Relaxed crystal structures

SrNiRhSi2 (I-4m2), relaxed in r2SCAN:
{"group": "I-4m2", "cell": {"a": 4.08, "c": 10.392}, "sites": [["Sr", "2a", 0, 0, 0], ["Ni", "2c", 0, 0.5, 0.25], ["Rh", "2d", 0, 0.5, 0.75], ["Si", "4e", 0, 0, 0.3632]]}

Sr2Ru3RhSi4 (P-4m2), relaxed in r2SCAN:
{"group": "P-4m2", "cell": {"a": 4.207, "c": 10.308}, "sites": [["Sr", "2g", 0, 0.5, 0.2518], ["Rh", "1a", 0, 0, 0], ["Ru", "1b", 0.5, 0.5, 0], ["Ru", "1c", 0.5, 0.5, 0.5], ["Ru", "1d", 0, 0, 0.5], ["Si", "2g", 0, 0.5, 0.6031], ["Si", "2g", 0, 0.5, 0.8929]]}

Sr2Fe3RhSi4 (P-4m2), relaxed in r2SCAN:
{"group": "P-4m2", "cell": {"a": 4.119, "c": 10.383}, "sites": [["Sr", "2g", 0, 0.5, 0.2516], ["Rh", "1a", 0, 0, 0], ["Fe", "1b", 0.5, 0.5, 0], ["Fe", "1c", 0.5, 0.5, 0.5], ["Fe", "1d", 0, 0, 0.5], ["Si", "2g", 0, 0.5, 0.6135], ["Si", "2g", 0, 0.5, 0.8881]]}

SrRhC2 (Amm2), relaxed in r2SCAN:
{"group": "Amm2", "cell": {"a": 4.195, "b": 4.722, "c": 6.28}, "sites": [["Sr", "2a", 0, 0, 0], ["Rh", "2b", 0.5, 0, 0.6237], ["C", "4e", 0.5, 0.1419, 0.2983]]}

SrRh2BeSi (I4mm), relaxed in r2SCAN:
{"group": "I4mm", "cell": {"a": 4.164, "c": 10.341}, "sites": [["Sr", "2a", 0, 0, 0], ["Rh", "4b", 0, 0.5, 0.2448], ["Si", "2a", 0, 0, 0.3433], ["Be", "2a", 0, 0, 0.6597]]}

SrRuRhSi2 (I-4m2), relaxed in r2SCAN:
{"group": "I-4m2", "cell": {"a": 4.179, "c": 10.384}, "sites": [["Sr", "2a", 0, 0, 0], ["Ru", "2c", 0, 0.5, 0.25], ["Rh", "2d", 0, 0.5, 0.75], ["Si", "4e", 0, 0, 0.3575]]}

Sr2Ru3RhSi4 (C222), relaxed in r2SCAN:
{"group": "C222", "cell": {"a": 5.957, "b": 10.269, "c": 5.958}, "sites": [["Sr", "4k", 0.25, 0.25, 0.7509], ["Rh", "2a", 0, 0, 0], ["Ru", "2b", 0, 0.5, 0], ["Ru", "2c", 0.5, 0, 0.5], ["Ru", "2d", 0, 0, 0.5], ["Si", "8l", 0.2528, 0.1051, 0.2527]]}
